Relaxed point defects in RbC2O2 (C2/m)

Each is one defect in a periodic cell, named by the atoms that it adds and removes. Nearby atoms may have rearranged, and its site needn't be the most stable one. Unless it was free, the lattice is the bulk crystal's, which may come from another functional.

One Rb vacancy (C24O24Rb11, charge -1), loosely relaxed in r2SCAN:
59
Lattice="10.5739 0 -0.1598 -5.0198 -3.4057 -9.0178 0.2671 6.8114 -9.0977" pbc="T T T"
Rb 4.403 3.404 -15.119
O 1.751 1.777 -14.702
O -3.705 1.614 -14.514
C 1.079 2.665 -14.124
C 1.073 4.137 -14.124
C -4.383 0.702 -13.986
C 5.077 0.685 -13.18
C -0.035 2.662 -13.154
C -0.046 4.134 -13.162
O 4.438 1.587 -12.581
O -0.703 1.761 -12.58
O -0.733 5.029 -12.607
O 4.425 5.222 -12.609
Rb 1.948 0 -12.355
Rb 7.366 3.4 -12.441
Rb 3.941 3.442 -10.467
Rb -1.35 -0.028 -10.369
O 1.375 4.971 -10.278
O 6.805 5.168 -10.332
O 1.517 -1.766 -10.245
O -3.937 -1.552 -10.244
O 6.766 1.682 -10.24
O 1.484 1.731 -10.143
C 0.88 -2.677 -9.654
C 6.029 -0.683 -9.739
C 6.081 0.788 -9.673
C 6.166 6.075 -9.735
C 0.801 2.624 -9.576
C 0.759 4.098 -9.629
C 4.944 -0.684 -8.73
C 4.994 0.787 -8.683
C 5.118 6.059 -8.694
C -0.168 -2.675 -8.614
C -0.294 2.619 -8.595
C -0.338 4.09 -8.631
O 4.237 -1.559 -8.176
O 9.526 4.962 -8.237
O 4.344 1.682 -8.079
O 4.536 5.129 -8.091
O -0.753 -1.747 -8.012
O -0.951 1.719 -8.005
Rb 7.093 3.407 -7.873
Rb 1.808 -0.009 -7.787
Rb 3.742 3.496 -5.968
Rb -1.547 -0.097 -5.891
O 6.572 1.661 -5.692
O 1.477 -1.78 -5.595
O 6.589 -1.616 -5.6
O 1.282 1.746 -5.608
C 5.919 -0.703 -5.065
C 5.907 0.771 -5.102
C 0.614 2.635 -5.019
C 10.071 2.616 -4.219
C 4.809 -0.687 -4.097
C 4.801 0.786 -4.129
O 9.392 1.701 -3.687
O 4.139 1.7 -3.572
Rb 1.686 0 -3.232
Rb 9.103 -0.012 -1.419

One C vacancy (C23O24Rb12, charge -2), loosely relaxed in r2SCAN:
59
Lattice="10.5739 0 -0.1598 -5.0198 -3.4057 -9.0178 0.2671 6.8114 -9.0977" pbc="T T T"
Rb -2.982 3.305 -16.896
Rb 4.659 3.734 -15.031
O -3.701 1.449 -14.726
O 1.613 1.682 -14.735
C -4.398 0.61 -14.114
C 1.035 2.626 -14.14
C 1.141 4.093 -14.132
C 5.065 0.673 -13.304
C -0.045 2.686 -13.14
C 0.054 4.153 -13.134
O 4.419 1.6 -12.75
Rb 7.341 3.609 -12.684
O 4.874 5.419 -12.695
O -0.742 1.822 -12.551
O -0.522 5.085 -12.525
Rb 1.874 -0.074 -12.386
Rb 4.145 3.486 -10.646
O 1.547 -1.839 -10.256
O 1.578 4.926 -10.251
Rb -1.481 0.217 -10.244
O 1.49 1.694 -10.159
O 6.642 1.709 -10.206
O 6.947 5.076 -10.155
O -3.946 -1.591 -10.086
C 0.92 -2.743 -9.656
C 5.961 -0.685 -9.683
C 5.963 0.79 -9.664
C 6.257 6.002 -9.66
C 0.869 2.615 -9.57
C 0.9 4.083 -9.617
C 4.801 -0.674 -8.771
C -0.175 -2.715 -8.674
C 4.824 0.8 -8.738
C 5.148 6.024 -8.694
C -0.201 2.677 -8.553
C -0.186 4.148 -8.61
O 4.056 -1.564 -8.303
O 4.15 1.709 -8.189
O 9.73 5.062 -8.221
O -0.816 -1.778 -8.138
O 4.528 5.106 -8.1
O -0.876 1.823 -7.921
Rb 1.687 -0.043 -7.757
Rb 7.153 3.267 -7.739
O 6.901 -2.047 -5.896
Rb 3.816 3.39 -5.902
Rb -1.891 -0.238 -5.831
O 1.589 -1.861 -5.607
O 6.337 1.345 -5.605
O 1.285 1.638 -5.567
C 0.601 2.548 -5.036
C 5.497 0.828 -4.788
C 10.06 2.603 -4.237
C 4.843 -0.206 -4.011
C 4.472 1.148 -3.875
O 9.373 1.743 -3.628
O 3.736 2.047 -3.324
Rb 1.75 -0.012 -3.231
Rb 9.046 -0.04 -1.486

One C vacancy (C23O24Rb12, charge -4, atomic moments summing to 1.3 μB), loosely relaxed in r2SCAN:
59
Lattice="10.5739 0 -0.1598 -5.0198 -3.4057 -9.0178 0.2671 6.8114 -9.0977" pbc="T T T"
Rb -2.927 3.235 -16.931
Rb 4.601 3.696 -15.073
O -3.599 1.45 -14.637
O 1.742 1.692 -14.634
C -4.336 0.605 -14.08
C 1.095 2.632 -14.101
C 1.165 4.106 -14.121
C 5.124 0.661 -13.283
C -0.04 2.696 -13.172
C 0.031 4.172 -13.188
O 4.503 1.59 -12.696
Rb 7.315 3.634 -12.686
O 4.785 5.437 -12.746
O -0.765 1.832 -12.611
O -0.601 5.107 -12.636
Rb 1.951 -0.05 -12.318
Rb 4.125 3.567 -10.559
O 1.52 -1.836 -10.322
O 1.581 4.935 -10.305
Rb -1.355 0.206 -10.208
O 1.472 1.68 -10.175
O 6.694 1.68 -10.19
O 6.912 5.046 -10.241
O -3.946 -1.61 -10.088
C 0.863 -2.721 -9.659
C 5.957 -0.705 -9.686
C 5.987 0.774 -9.663
C 6.217 5.959 -9.65
C 0.865 4.118 -9.602
C 0.818 2.586 -9.536
C 4.79 -0.696 -8.791
C -0.158 -2.697 -8.682
C 4.843 0.779 -8.748
C 5.196 5.973 -8.673
C -0.152 4.187 -8.613
C -0.199 2.645 -8.545
O 4.025 -1.572 -8.328
O 4.181 1.683 -8.173
O 9.755 5.098 -8.159
O -0.838 -1.778 -8.086
O 4.554 5.067 -8.013
O -0.935 1.818 -7.866
Rb 1.604 -0.068 -7.829
Rb 7.245 3.448 -7.822
O 6.832 -2.061 -5.97
Rb -1.946 -0.224 -5.911
Rb 3.86 3.384 -5.939
O 1.63 -1.849 -5.583
O 1.318 1.629 -5.576
O 6.342 1.394 -5.506
C 0.632 2.536 -5.045
C 5.457 0.869 -4.74
C 10.09 2.585 -4.253
C 4.765 -0.179 -4.02
C 4.383 1.174 -3.882
O 9.401 1.72 -3.645
O 3.611 2.065 -3.371
Rb 1.694 -0.038 -3.217
Rb 8.979 -0.13 -1.449

One C vacancy (C23O24Rb12, charge -1, atomic moments summing to 0.8 μB), relaxed in r2SCAN:
59
Lattice="10.5739 0 -0.1598 -5.0198 -3.4057 -9.0178 0.2671 6.8114 -9.0977" pbc="T T T"
Rb -3.064 3.302 -16.928
Rb 4.413 3.6 -15.018
O -3.663 1.559 -14.667
O 1.637 1.71 -14.717
C -4.362 0.688 -14.094
C 1.025 2.638 -14.132
C 1.09 4.11 -14.128
C 5.096 0.716 -13.287
C -0.071 2.682 -13.143
C -0.005 4.152 -13.14
O 4.957 5.323 -12.791
O 4.443 1.627 -12.717
O -0.769 1.811 -12.568
O -0.623 5.077 -12.557
Rb 7.312 3.544 -12.54
Rb 1.882 -0.097 -12.379
Rb 4.092 3.487 -10.612
Rb -1.444 0.17 -10.268
O 6.658 1.692 -10.252
O 1.532 -1.823 -10.197
O 1.459 1.715 -10.179
O 1.551 4.967 -10.229
O -3.918 -1.612 -10.084
O 6.911 5.102 -10.131
C 5.986 -0.698 -9.697
C 5.988 0.777 -9.7
C 0.894 -2.724 -9.603
C 0.841 2.632 -9.585
C 0.876 4.103 -9.611
C 6.219 6.018 -9.623
C 4.851 -0.694 -8.756
C 4.863 0.781 -8.75
C 5.1 6.03 -8.665
C -0.211 -2.713 -8.629
C -0.23 2.681 -8.564
C -0.202 4.154 -8.601
O 4.158 -1.594 -8.229
O 4.199 1.693 -8.196
O 9.734 5.072 -8.192
O -0.873 -1.796 -8.08
O 4.45 5.122 -8.084
O -0.901 1.818 -7.942
Rb 1.743 -0.027 -7.781
Rb 7.128 3.275 -7.76
O 6.811 -1.991 -5.926
Rb 3.815 3.352 -5.898
Rb -1.7 -0.132 -5.831
O 1.519 -1.829 -5.606
O 6.442 1.255 -5.636
O 1.287 1.712 -5.623
C 0.627 2.622 -5.064
C 5.583 0.758 -4.825
C 10.092 2.647 -4.257
C 4.916 -0.286 -4.067
C 4.554 1.07 -3.91
O 9.414 1.763 -3.673
O 3.821 1.966 -3.356
Rb 1.749 -0.001 -3.27
Rb 9.032 -0.018 -1.485

One C vacancy (C23O24Rb12, charge +1, atomic moments summing to 0.7 μB), loosely relaxed in r2SCAN:
59
Lattice="10.5739 0 -0.1598 -5.0198 -3.4057 -9.0178 0.2671 6.8114 -9.0977" pbc="T T T"
Rb -3.222 3.363 -16.89
Rb 4.009 3.283 -15.109
O 1.556 1.705 -14.737
O -3.733 1.723 -14.641
C 0.93 2.624 -14.15
C -4.369 0.798 -14.07
C 0.954 4.1 -14.143
C 5.119 0.777 -13.233
C -0.145 4.112 -13.159
C -0.151 2.637 -13.15
O 4.712 5.076 -12.8
O -0.802 1.735 -12.564
O 4.462 1.673 -12.646
O -0.806 5.026 -12.601
Rb 7.333 3.366 -12.373
Rb 1.999 0.023 -12.326
Rb -1.308 -0.014 -10.381
Rb 4.007 3.351 -10.429
O 6.691 5.196 -10.314
O 1.406 -1.752 -10.179
O 6.754 1.625 -10.244
O 1.513 5.003 -10.238
O -3.827 -1.649 -10.135
O 1.518 1.73 -10.147
C 6.116 -0.756 -9.676
C 6.12 0.718 -9.651
C 6.045 6.085 -9.701
C 0.758 -2.659 -9.596
C 0.844 2.644 -9.608
C 0.843 4.117 -9.648
C -0.266 4.137 -8.674
C 4.965 6.065 -8.698
C -0.328 -2.678 -8.594
C 5.075 -0.768 -8.631
C 5.077 0.706 -8.607
C -0.267 2.665 -8.637
O 9.642 5.05 -8.282
O 4.311 5.158 -8.127
O -0.992 -1.794 -7.997
O 4.452 -1.678 -8.024
O 4.458 1.599 -7.975
O -0.937 1.78 -8.048
Rb 7.142 3.413 -7.922
Rb 1.926 -0.017 -7.786
Rb 3.749 3.469 -5.962
Rb -1.247 0.005 -5.869
O 6.775 1.405 -5.742
O 1.358 -1.81 -5.612
O 1.315 1.823 -5.649
O 6.112 -0.765 -5.065
C 6.043 0.682 -5.11
C 0.661 2.727 -5.066
C 4.976 -0.749 -4.157
C 4.92 0.714 -4.167
C 10.145 2.709 -4.231
O 9.495 1.794 -3.665
O 4.217 1.606 -3.631
Rb 1.667 0.003 -3.273
Rb 8.949 0.029 -1.493

One O vacancy (C24O23Rb12, charge -2), loosely relaxed in r2SCAN:
59
Lattice="10.5739 0 -0.1598 -5.0198 -3.4057 -9.0178 0.2671 6.8114 -9.0977" pbc="T T T"
Rb -3.249 3.487 -16.761
Rb 4.106 3.482 -15.008
O 1.605 1.763 -14.748
O -3.678 1.677 -14.628
C 0.941 2.655 -14.148
C 0.955 4.145 -14.13
C -4.319 0.752 -14.05
C 5.121 0.746 -13.234
C -0.133 2.644 -13.158
C -0.115 4.132 -13.139
O 4.455 1.658 -12.662
O -0.793 1.745 -12.561
O 4.587 5.142 -12.637
Rb 7.24 3.493 -12.453
O -0.775 5.022 -12.535
Rb 1.926 -0.089 -12.384
Rb 3.956 3.425 -10.484
Rb -1.327 0.014 -10.401
O 6.756 1.671 -10.282
O 1.461 1.758 -10.188
O 1.474 5.069 -10.152
O 6.762 5.167 -10.171
O 1.477 -1.76 -10.091
O -3.81 -1.625 -10.126
C 6.075 -0.726 -9.729
C 6.088 0.759 -9.713
C 0.828 2.682 -9.595
C 0.831 4.141 -9.575
C 6.091 6.082 -9.612
C 0.803 -2.669 -9.534
C 4.972 -0.745 -8.773
C 4.984 0.739 -8.748
C 4.957 6.084 -8.652
C -0.333 -2.67 -8.579
C -0.279 2.686 -8.591
C -0.275 4.146 -8.572
O 4.338 -1.66 -8.172
O 4.317 1.632 -8.161
O 9.67 5.071 -8.138
O 4.286 5.181 -8.08
O -1.003 -1.758 -8.009
O -0.912 1.761 -8.003
Rb 7.174 3.37 -7.857
Rb 1.842 0.015 -7.773
Rb 3.869 3.327 -5.897
Rb -1.547 -0.025 -5.803
O 6.581 1.571 -5.774
O 1.347 -1.759 -5.625
O 1.341 1.781 -5.642
C 5.947 0.643 -5.167
C 6.074 -0.843 -5.129
C 0.707 2.699 -5.045
C 4.972 -0.771 -4.171
C 4.866 0.719 -4.183
C 10.156 2.698 -4.222
O 9.504 1.776 -3.648
O 4.287 1.653 -3.486
Rb 1.852 0.016 -3.267
Rb 8.967 -0.02 -1.489

One O vacancy (C24O23Rb12, charge -4, atomic moments summing to 2.4 μB), loosely relaxed in r2SCAN:
59
Lattice="10.5739 0 -0.1598 -5.0198 -3.4057 -9.0178 0.2671 6.8114 -9.0977" pbc="T T T"
Rb -3.28 3.468 -16.815
Rb 4.078 3.473 -15.034
O 1.588 1.721 -14.791
O -3.677 1.685 -14.596
C 0.96 2.68 -14.226
C 0.978 4.117 -14.21
C -4.377 0.792 -14.014
C 5.09 0.785 -13.245
C -0.163 2.683 -13.203
C -0.137 4.117 -13.184
O 4.365 1.662 -12.677
O -0.793 1.744 -12.61
O -0.728 5.069 -12.567
O 4.605 5.127 -12.646
Rb 1.872 -0.061 -12.36
Rb 7.304 3.52 -12.445
Rb 3.961 3.411 -10.469
Rb -1.307 0.02 -10.399
O 6.778 1.662 -10.342
O -3.778 -1.645 -10.182
O 1.495 1.757 -10.204
O 1.507 5.078 -10.153
O 1.44 -1.751 -10.059
O 6.74 5.155 -10.146
C 6.084 -0.759 -9.743
C 6.074 0.769 -9.745
C 0.823 2.644 -9.553
C 6.094 6.089 -9.566
C 0.798 -2.684 -9.483
C 0.813 4.182 -9.541
C 5.019 -0.761 -8.793
C 5.017 0.768 -8.784
C -0.223 2.64 -8.59
C -0.239 4.178 -8.584
C 4.946 6.093 -8.589
C -0.349 -2.681 -8.505
O 4.33 -1.658 -8.187
O 4.346 1.656 -8.144
O 9.629 5.062 -8.127
O -1.018 -1.745 -7.957
O -0.931 1.746 -7.99
O 4.276 5.16 -8.046
Rb 7.174 3.311 -7.89
Rb 1.875 0.076 -7.785
Rb 3.866 3.314 -5.889
Rb -1.508 -0.001 -5.795
O 1.363 -1.744 -5.667
O 6.625 1.568 -5.726
O 1.355 1.799 -5.574
C 6.112 -0.848 -5.121
C 5.979 0.632 -5.142
C 0.655 2.688 -4.992
C 4.985 -0.772 -4.171
C 4.861 0.703 -4.195
C 10.128 2.686 -4.217
O 9.427 1.8 -3.629
O 4.255 1.648 -3.51
Rb 1.855 -0.027 -3.277
Rb 8.983 -0.04 -1.461

One O vacancy (C24O23Rb12, charge -1, atomic moments summing to 0.5 μB), loosely relaxed in r2SCAN:
59
Lattice="10.5739 0 -0.1598 -5.0198 -3.4057 -9.0178 0.2671 6.8114 -9.0977" pbc="T T T"
Rb -3.258 3.534 -16.713
Rb 4.142 3.524 -15.002
O 1.615 1.763 -14.737
O -3.683 1.673 -14.601
C 0.962 2.661 -14.149
C 0.969 4.136 -14.137
C -4.348 0.767 -14.038
C 5.111 0.751 -13.228
C -0.132 2.658 -13.157
C -0.108 4.13 -13.134
O 4.424 1.637 -12.663
O -0.806 1.764 -12.589
O 4.62 5.135 -12.624
O -0.748 5.026 -12.533
Rb 1.878 -0.154 -12.39
Rb 7.229 3.542 -12.444
Rb 3.978 3.45 -10.51
Rb -1.323 -0.027 -10.442
O 6.752 1.654 -10.274
O 1.452 1.785 -10.211
O 1.49 -1.772 -10.061
O -3.823 -1.634 -10.125
O 1.486 5.077 -10.138
O 6.773 5.169 -10.119
C 6.08 -0.728 -9.725
C 6.082 0.746 -9.718
C 0.816 2.685 -9.608
C 0.832 4.163 -9.576
C 6.085 6.075 -9.585
C 0.802 -2.668 -9.514
C 4.958 -0.736 -8.77
C 4.961 0.738 -8.757
C -0.326 -2.662 -8.564
C -0.261 2.674 -8.597
C -0.25 4.15 -8.573
C 4.952 6.083 -8.637
O 4.285 -1.647 -8.228
O 4.289 1.638 -8.197
O 9.681 5.051 -8.137
O 4.271 5.191 -8.07
O -0.996 -1.755 -8.002
O -0.91 1.763 -8.023
Rb 1.827 0.027 -7.763
Rb 7.161 3.354 -7.836
Rb 3.9 3.275 -5.882
Rb -1.574 -0.019 -5.802
O 6.591 1.564 -5.805
O 1.353 -1.77 -5.62
O 1.332 1.803 -5.62
C 6.072 -0.851 -5.184
C 5.962 0.634 -5.189
C 0.673 2.698 -5.035
C 4.989 -0.773 -4.177
C 4.89 0.7 -4.188
C 10.146 2.683 -4.215
O 9.486 1.776 -3.65
O 4.291 1.652 -3.504
Rb 1.928 0.014 -3.266
Rb 8.967 -0.015 -1.51

One interstitial Rb atom (C24O24Rb13, charge +1), loosely relaxed in r2SCAN:
61
Lattice="10.5739 0 -0.1598 -5.0198 -3.4057 -9.0178 0.2671 6.8114 -9.0977" pbc="T T T"
Rb -3.18 3.554 -16.877
Rb 4.132 3.357 -15.086
O -3.526 1.645 -14.646
O 1.675 1.748 -14.562
C -4.179 0.741 -14.052
C 1.006 4.148 -14.114
C 1.012 2.679 -14.028
C 5.286 0.738 -13.246
C -0.093 2.729 -13.052
C -0.107 4.199 -13.144
O 4.487 5.093 -12.754
O 4.606 1.632 -12.694
O -0.784 5.125 -12.636
O -0.755 1.863 -12.423
Rb 7.342 3.445 -12.446
Rb 2.203 -0.009 -12.204
Rb 4.09 3.405 -10.661
Rb -1.379 -0.057 -10.404
O 6.706 1.688 -10.271
O 1.306 4.999 -10.263
O 6.702 5.132 -10.274
O 1.339 1.799 -10.195
O 1.492 -1.807 -10.149
O -3.863 -1.593 -10.15
C 0.48 2.662 -9.871
C 0.469 4.133 -9.896
C 6.068 -0.699 -9.71
C 6.071 0.779 -9.687
C 6.085 6.04 -9.669
C 0.825 -2.701 -9.577
C -0.628 2.665 -8.896
C -0.633 4.143 -8.914
C 5 -0.715 -8.69
C 5.008 0.757 -8.665
C 5.016 6.057 -8.655
C -0.257 -2.69 -8.574
O 9.448 5.037 -8.347
O -1.118 1.784 -8.15
O 4.365 -1.631 -8.113
O 4.36 5.157 -8.058
O -0.899 -1.778 -7.995
O 4.371 1.656 -8.046
Rb 1.85 -0.14 -7.799
Rb 7.038 3.409 -7.833
Rb 2.295 3.42 -7.742
Rb -1.418 0.04 -5.882
O 6.677 -1.611 -5.757
O 1.398 -1.796 -5.636
O 1.517 1.773 -5.614
O 6.717 1.653 -5.538
Rb 4.339 3.384 -5.467
C 6.027 -0.748 -5.121
C 6.053 0.72 -5.009
C 0.85 2.674 -5.029
C 10.312 2.665 -4.223
C 4.92 -0.8 -4.147
C 4.957 0.661 -4.022
O 9.643 1.767 -3.668
O 4.306 1.514 -3.368
Rb 1.752 -0.025 -3.269
Rb 8.954 0.056 -1.537

One interstitial C atom (C25O24Rb12, charge +2), loosely relaxed in r2SCAN:
61
Lattice="10.5739 0 -0.1598 -5.0198 -3.4057 -9.0178 0.2671 6.8114 -9.0977" pbc="T T T"
Rb -3.052 3.528 -16.81
Rb 4.1 3.265 -15.085
O 1.606 1.763 -14.765
O -3.47 1.639 -14.663
C 0.948 2.676 -14.201
C 0.937 4.144 -14.23
C -3.942 0.693 -14.014
C -0.113 2.673 -13.185
C -0.155 4.148 -13.238
C 5.671 0.557 -13.016
O 4.362 4.998 -12.789
O -0.813 5.061 -12.683
Rb 2.222 -0.028 -12.592
O -0.699 1.761 -12.547
O 4.936 1.35 -12.437
Rb 7.406 3.413 -12.4
Rb -1.313 -0.192 -10.712
Rb 4.152 3.362 -10.518
O 6.608 5.249 -10.463
O 1.343 -1.667 -10.434
O -3.696 -1.748 -10.239
O 6.973 1.543 -10.182
O 1.059 4.614 -10.233
C 5.998 6.172 -9.875
C 0.722 -2.57 -9.811
C 6.277 -0.858 -9.745
C 6.31 0.614 -9.651
O 1.968 1.963 -9.359
C 0.571 3.957 -9.32
C -0.309 -2.546 -8.755
C 1.164 2.685 -8.763
C 4.953 6.192 -8.833
C 5.212 -0.905 -8.735
C 5.213 0.577 -8.658
O 9.179 5.233 -8.746
C -0.583 4.324 -8.446
O 4.578 -1.859 -8.21
O 4.321 5.283 -8.233
O -0.902 -1.62 -8.145
O 4.562 1.464 -8.059
Rb 6.806 3.501 -8.016
Rb 2.191 -0.421 -7.881
C 0.65 2.639 -7.419
C -0.55 3.397 -7.289
O 9.197 3.371 -6.518
O 1.172 1.964 -6.348
Rb 4.072 3.438 -5.978
Rb -1.616 -0.049 -5.937
O 1.334 -1.771 -5.705
O 6.633 -1.72 -5.657
O 6.515 1.566 -5.669
C 5.891 -0.838 -5.153
C 5.823 0.635 -5.179
C 0.941 2.686 -5.19
C 4.72 -0.881 -4.264
C 4.615 0.588 -4.336
C 0.04 2.471 -4.092
O 3.827 1.461 -3.889
O 9.886 1.562 -3.855
Rb 1.654 -0.316 -3.169
Rb 8.787 0.151 -1.794

One interstitial C atom (C25O24Rb12, charge -2), loosely relaxed in r2SCAN:
61
Lattice="10.5739 0 -0.1598 -5.0198 -3.4057 -9.0178 0.2671 6.8114 -9.0977" pbc="T T T"
Rb -3.204 3.452 -16.865
Rb 4.116 3.474 -14.952
O 1.677 1.875 -14.8
O 6.667 4.669 -14.723
O -3.853 1.607 -14.595
C 0.992 2.696 -14.16
C 0.958 4.169 -14.1
C -4.499 0.697 -14.02
C 4.972 0.684 -13.2
C -0.101 2.644 -13.149
C -0.117 4.114 -13.1
O 4.309 1.576 -12.621
O -0.76 1.744 -12.573
O 4.761 5.189 -12.606
O -0.794 4.972 -12.477
Rb 7.245 3.466 -12.363
Rb 1.87 -0.106 -12.166
Rb 4.071 3.483 -10.549
Rb -1.415 -0.076 -10.431
O 6.693 1.599 -10.344
O -3.921 -1.683 -10.177
O 1.493 5.051 -10.188
O 1.584 1.788 -10.142
O 6.883 5.079 -10.013
O 1.668 -1.856 -9.941
C 6.031 0.695 -9.752
C 6.015 -0.755 -9.746
C 0.908 2.675 -9.57
C 0.868 4.144 -9.582
C 6.195 5.998 -9.509
C 0.939 -2.744 -9.439
C 4.974 -0.75 -8.7
C 4.971 0.727 -8.719
C -0.243 -2.717 -8.569
C -0.179 2.644 -8.581
C -0.218 4.122 -8.575
C 5.005 6.033 -8.635
O 4.29 1.657 -8.217
O -0.933 -1.792 -8.064
O 4.332 -1.665 -8.125
O 9.689 5.005 -8.146
O 4.261 5.162 -8.115
O -0.807 1.715 -8.018
Rb 7.193 3.151 -7.788
Rb 1.939 0.011 -7.716
C 6.435 0.216 -6.133
Rb 3.567 3.43 -5.954
Rb -1.307 -0.122 -5.809
O 1.327 -1.721 -5.579
O 1.209 1.727 -5.557
O 5.987 2.484 -5.496
C 6.012 -0.931 -5.429
C 5.829 1.221 -5.352
C 0.535 2.628 -4.993
C 5.019 -0.658 -4.265
C 4.942 0.72 -4.201
C 10.001 2.615 -4.183
O 9.339 1.711 -3.622
O 4.336 1.556 -3.361
Rb 2.069 -0.034 -3.261
Rb 9.063 -0.04 -1.447

One interstitial C atom (C25O24Rb12, charge -4, atomic moments summing to 1.2 μB), relaxed in r2SCAN:
61
Lattice="10.5739 0 -0.1598 -5.0198 -3.4057 -9.0178 0.2671 6.8114 -9.0977" pbc="T T T"
Rb -3.069 3.403 -16.86
Rb 4.08 3.419 -15.006
O 1.578 1.786 -14.718
O -3.635 1.647 -14.569
C 0.856 2.684 -14.182
C 0.87 4.181 -14.188
C -4.315 0.744 -14.02
C -0.269 2.689 -13.275
C -0.258 4.191 -13.278
C 5.17 0.75 -13.184
O -0.97 1.794 -12.711
O -0.941 5.093 -12.704
O 4.499 1.668 -12.622
O 4.433 5.108 -12.604
Rb 7.186 3.464 -12.416
Rb 1.935 0.061 -12.329
Rb -1.297 -0.013 -10.492
Rb 3.673 3.401 -10.421
O 6.831 1.627 -10.299
O 6.84 5.195 -10.278
O 1.484 -1.766 -10.209
O 1.319 1.806 -10.248
O 1.311 4.997 -10.208
O -3.797 -1.647 -10.14
C 6.127 -0.749 -9.667
C 6.138 0.76 -9.682
C 6.125 6.054 -9.67
C 0.811 -2.656 -9.588
C 0.729 2.703 -9.454
C 0.723 4.083 -9.437
C 5.051 -0.722 -8.702
C 5.063 0.785 -8.723
C 5.057 6.022 -8.708
C -0.255 -2.683 -8.611
C -0.248 2.301 -8.33
C -0.261 4.461 -8.304
O 10.039 5.701 -8.281
O -0.513 1.057 -8.167
O 4.333 -1.577 -8.107
O 4.361 1.681 -8.139
O 4.37 5.123 -8.108
O -0.951 -1.835 -7.98
Rb 6.897 3.406 -7.911
Rb 1.958 0 -7.845
C -0.798 3.369 -7.595
Rb 3.79 3.351 -5.957
Rb -1.582 0.089 -5.883
O 6.577 -1.655 -5.735
O 6.528 1.654 -5.69
O 1.344 -1.751 -5.632
O 1.36 1.747 -5.514
C 5.874 -0.784 -5.12
C 5.845 0.741 -5.111
C 0.687 2.675 -4.997
C 4.785 0.714 -4.154
C 10.164 2.704 -4.174
C 4.82 -0.804 -4.145
O 9.454 1.807 -3.633
O 4.084 1.593 -3.547
Rb 1.676 -0.116 -3.18
Rb 9.03 0.017 -1.511

One interstitial C atom (C25O24Rb12, charge +1, atomic moments summing to 0.6 μB), loosely relaxed in r2SCAN:
61
Lattice="10.5739 0 -0.1598 -5.0198 -3.4057 -9.0178 0.2671 6.8114 -9.0977" pbc="T T T"
Rb -3.15 3.404 -16.881
Rb 4.107 3.189 -15.135
O 1.578 1.738 -14.759
O -3.458 1.586 -14.637
C 0.921 2.661 -14.212
C 0.917 4.127 -14.249
C -3.946 0.643 -13.993
C -0.202 4.155 -13.286
C -0.165 2.678 -13.228
C 5.68 0.55 -12.995
O 4.353 4.981 -12.848
O -0.875 5.076 -12.766
Rb 2.303 -0.05 -12.639
O -0.77 1.765 -12.613
O 4.97 1.376 -12.414
Rb 7.382 3.406 -12.425
Rb -1.269 -0.149 -10.71
Rb 4.083 3.386 -10.51
O 6.562 5.272 -10.537
O 1.351 -1.653 -10.449
O -3.652 -1.735 -10.225
O 7.041 1.554 -10.181
O 1.073 4.61 -10.216
C 5.977 6.189 -9.917
C 0.717 -2.554 -9.833
C 6.319 -0.84 -9.739
C 6.366 0.632 -9.652
O 2.061 2.053 -9.226
C 0.576 4.002 -9.228
C 4.957 6.204 -8.852
C -0.311 -2.536 -8.771
C 5.24 -0.871 -8.742
C 5.267 0.608 -8.664
O 9.179 5.287 -8.671
C 1.199 2.74 -8.649
C -0.549 4.35 -8.408
O 4.58 -1.809 -8.222
O -0.909 -1.621 -8.153
O 4.342 5.296 -8.235
O 4.626 1.498 -8.061
Rb 6.863 3.554 -8.058
Rb 2.193 -0.371 -7.873
C 0.572 2.552 -7.377
C -0.547 3.401 -7.246
O 9.182 3.446 -6.477
O 1.063 1.828 -6.255
Rb -1.6 0.025 -5.994
Rb 4.035 3.4 -6.039
O 1.329 -1.795 -5.718
O 6.636 -1.729 -5.717
O 6.526 1.557 -5.671
C 5.893 -0.854 -5.203
C 5.83 0.621 -5.196
C 0.919 2.627 -5.157
C 4.72 -0.899 -4.311
C 4.626 0.571 -4.347
C 0.036 2.477 -4.038
O 3.851 1.442 -3.869
O 9.866 1.582 -3.778
Rb 1.622 -0.346 -3.134
Rb 8.805 0.059 -1.731

One interstitial C atom (C25O24Rb12, charge -1, atomic moments summing to 0.6 μB), loosely relaxed in r2SCAN:
61
Lattice="10.5739 0 -0.1598 -5.0198 -3.4057 -9.0178 0.2671 6.8114 -9.0977" pbc="T T T"
Rb -3.171 3.464 -16.821
Rb 4.076 3.399 -15.001
O 1.672 1.835 -14.765
O -3.761 1.589 -14.658
O 6.607 4.568 -14.596
C -4.407 0.7 -14.056
C 0.992 2.681 -14.148
C 0.963 4.154 -14.106
C 5.096 0.711 -13.201
C -0.092 2.64 -13.136
C -0.113 4.112 -13.103
O 4.469 1.622 -12.607
O -0.735 1.73 -12.555
O 4.587 5.252 -12.64
O -0.78 4.983 -12.489
Rb 7.327 3.329 -12.317
Rb 2.006 0.049 -12.195
Rb 4.042 3.483 -10.515
Rb -1.345 -0.075 -10.41
O 6.746 1.587 -10.241
O 6.806 5.116 -10.158
O 1.54 -1.811 -10.109
O -3.884 -1.669 -10.121
O 1.572 1.813 -10.116
O 1.497 5.075 -10.137
C 6.012 -0.764 -9.719
C 6.032 0.696 -9.707
C 0.855 4.166 -9.553
C 6.142 6.031 -9.614
C 0.868 -2.71 -9.547
C 0.887 2.698 -9.546
C 4.918 -0.76 -8.736
C 4.924 0.718 -8.739
C 5.018 6.052 -8.658
C -0.245 -2.696 -8.587
C -0.219 2.661 -8.578
C -0.253 4.137 -8.575
O 4.276 1.635 -8.177
O 9.636 5.02 -8.165
O 4.275 -1.664 -8.146
O 4.324 5.169 -8.095
O -0.902 -1.779 -8.029
O -0.86 1.735 -8.022
Rb 1.868 -0.014 -7.772
Rb 7.165 3.265 -7.824
C 6.451 0.101 -6.032
Rb 3.647 3.428 -5.963
Rb -1.247 -0.065 -5.809
O 1.335 -1.739 -5.583
O 1.256 1.721 -5.593
O 6.112 2.405 -5.455
C 5.982 -1.035 -5.316
C 5.877 1.168 -5.29
C 0.605 2.631 -5.018
C 4.961 -0.696 -4.247
C 4.907 0.725 -4.221
C 10.094 2.641 -4.181
O 9.431 1.749 -3.599
O 4.218 1.521 -3.483
Rb 1.828 -0.023 -3.23
Rb 9.002 -0.037 -1.459
